Relaxed surfaces of BePd2Li2 (I4/mmm)

Miller indices refer to the conventional cell with roughly a = 2.9 Å, c = 16.3 Å. A slab's termination, or an adsorbate's site, needn't be the most stable one. Unless it was free, the lattice is the bulk crystal's, which may come from another functional.

A (001) slab (1 Be, 2 Li and 2 Pd atoms), relaxed in r2SCAN:
5
Lattice="2.8266 0 0 0 2.8266 0 0 0 20.3771" pbc="T T F"
Li 0 0 7.167
Pd 1.413 1.413 8.805
Be 0 0 10.189
Pd 1.413 1.413 11.572
Li 0 0 13.21

A (001) slab with H added as an adsorbate (4 Be, 1 H, 8 Li and 8 Pd atoms), relaxed in r2SCAN with the first 12 atoms held:
21
Lattice="5.6531 0 0 0 5.6531 0 0 0 20.3771" pbc="T T F"
Li 0 0 5.917
Li 2.827 0 5.917
Li 0 2.827 5.917
Li 2.827 2.827 5.917
Pd 1.413 1.413 7.555
Pd 4.24 1.413 7.555
Pd 1.413 4.24 7.555
Pd 4.24 4.24 7.555
Be 0 0 8.939
Be 2.827 0 8.939
Be 0 2.827 8.939
Be 2.827 2.827 8.939
Pd 1.413 1.413 10.295
Pd 4.24 1.413 10.338
Pd 4.24 4.24 10.295
Pd 1.413 4.24 10.379
Li 0.009 2.835 11.973
Li 2.818 2.835 11.973
Li 0.009 5.644 11.973
Li 2.818 5.644 11.973
H 1.413 4.24 12.139

A (001) slab with CO added as an adsorbate (4 Be, 1 C, 8 Li, 1 O and 8 Pd atoms), relaxed in r2SCAN with the first 12 atoms held:
22
Lattice="5.6531 0 0 0 5.6531 0 0 0 20.3771" pbc="T T F"
Li 0 0 5.917
Li 2.827 0 5.917
Li 0 2.827 5.917
Li 2.827 2.827 5.917
Pd 1.413 1.413 7.555
Pd 4.24 1.413 7.555
Pd 1.413 4.24 7.555
Pd 4.24 4.24 7.555
Be 0 0 8.939
Be 2.827 0 8.939
Be 0 2.827 8.939
Be 2.827 2.827 8.939
Pd 4.237 1.413 10.265
Pd 1.396 4.24 10.322
Pd 4.232 4.24 10.333
Pd 1.375 1.413 10.448
Li 2.887 2.834 12.016
Li 2.887 5.645 12.016
Li 5.557 2.853 12.091
Li 5.557 5.627 12.091
C 1.459 1.413 12.519
O 0.482 1.413 13.284

A (001) slab with CO added as an adsorbate (4 Be, 1 C, 8 Li, 1 O and 8 Pd atoms), relaxed in r2SCAN with the first 12 atoms held:
22
Lattice="5.6531 0 0 0 5.6531 0 0 0 20.3771" pbc="T T F"
Li 0 0 5.917
Li 2.827 0 5.917
Li 0 2.827 5.917
Li 2.827 2.827 5.917
Pd 1.413 1.413 7.555
Pd 4.24 1.413 7.555
Pd 1.413 4.24 7.555
Pd 4.24 4.24 7.555
Be 0 0 8.939
Be 2.827 0 8.939
Be 0 2.827 8.939
Be 2.827 2.827 8.939
Pd 1.418 1.418 10.319
Pd 4.235 1.419 10.32
Pd 1.419 4.235 10.32
Pd 4.234 4.234 10.321
Li 2.826 0.003 11.998
Li 0.003 2.826 11.998
Li 5.652 5.652 11.957
Li 2.824 2.824 12.095
C 2.732 2.732 14.176
O 2.671 2.671 15.312
